Relaxed crystal structures

La4Mg3Al (R-3m), relaxed in r2SCAN:
{"group": "R-3m", "cell": {"a": 5.552, "c": 27.278}, "sites": [["La", "6c", 0, 0, 0.1285], ["La", "6c", 0, 0, 0.3787], ["Mg", "3a", 0, 0, 0], ["Mg", "6c", 0, 0, 0.2533], ["Al", "3b", 0, 0, 0.5]]}

V4W3Al (Pmmm), relaxed in PBEsol:
{"group": "Pmmm", "cell": {"a": 3.087, "b": 4.261, "c": 8.595}, "sites": [["V", "1a", 0, 0, 0], ["V", "1c", 0, 0, 0.5], ["V", "2r", 0, 0.5, 0.2453], ["W", "1f", 0.5, 0.5, 0], ["W", "2s", 0.5, 0, 0.2572], ["Al", "1h", 0.5, 0.5, 0.5]]}

Y4Ni3Al (Pmm2), relaxed in r2SCAN:
{"group": "Pmm2", "cell": {"a": 3.795, "b": 4.3, "c": 10.414}, "sites": [["Y", "1a", 0, 0, 0], ["Y", "1b", 0, 0.5, 0.3045], ["Y", "1c", 0.5, 0, 0.5129], ["Y", "1d", 0.5, 0.5, 0.7757], ["Ni", "1a", 0, 0, 0.7096], ["Ni", "1b", 0, 0.5, 0.5788], ["Ni", "1c", 0.5, 0, 0.2162], ["Al", "1d", 0.5, 0.5, 0.0845]]}

Tb4Zn3Al (Pmmm), relaxed in r2SCAN:
{"group": "Pmmm", "cell": {"a": 3.571, "b": 5.059, "c": 10.125}, "sites": [["Tb", "1a", 0, 0, 0], ["Tb", "1c", 0, 0, 0.5], ["Tb", "2r", 0, 0.5, 0.2466], ["Zn", "1f", 0.5, 0.5, 0], ["Zn", "2s", 0.5, 0, 0.2527], ["Al", "1h", 0.5, 0.5, 0.5]]}

Sc3Mg4Al (Immm), relaxed in r2SCAN:
{"group": "Immm", "cell": {"a": 3.511, "b": 4.993, "c": 20.055}, "sites": [["Sc", "2a", 0, 0, 0], ["Sc", "4j", 0.5, 0, 0.3854], ["Mg", "4i", 0, 0, 0.2524], ["Mg", "4j", 0.5, 0, 0.1295], ["Al", "2c", 0.5, 0.5, 0]]}

Tb4Zn3Al (Im-3m), relaxed in r2SCAN:
{"group": "Im-3m", "cell": {"a": 7.16}, "sites": [["Al", "2a", 0, 0, 0], ["Zn", "6b", 0, 0.5, 0.5], ["Tb", "8c", 0.25, 0.25, 0.25]]}

Sc3Mg4Al (Im-3m), relaxed in r2SCAN:
{"group": "Im-3m", "cell": {"a": 7.082}, "sites": [["Al", "2a", 0, 0, 0], ["Sc", "6b", 0, 0.5, 0.5], ["Mg", "8c", 0.25, 0.25, 0.25]]}

Sc3Mg4Al (I4/mmm), relaxed in r2SCAN:
{"group": "I4/mmm", "cell": {"a": 6.104, "c": 9.521}, "sites": [["Al", "2a", 0, 0, 0], ["Sc", "2b", 0, 0, 0.5], ["Sc", "4c", 0, 0.5, 0], ["Mg", "8f", 0.25, 0.25, 0.25]]}
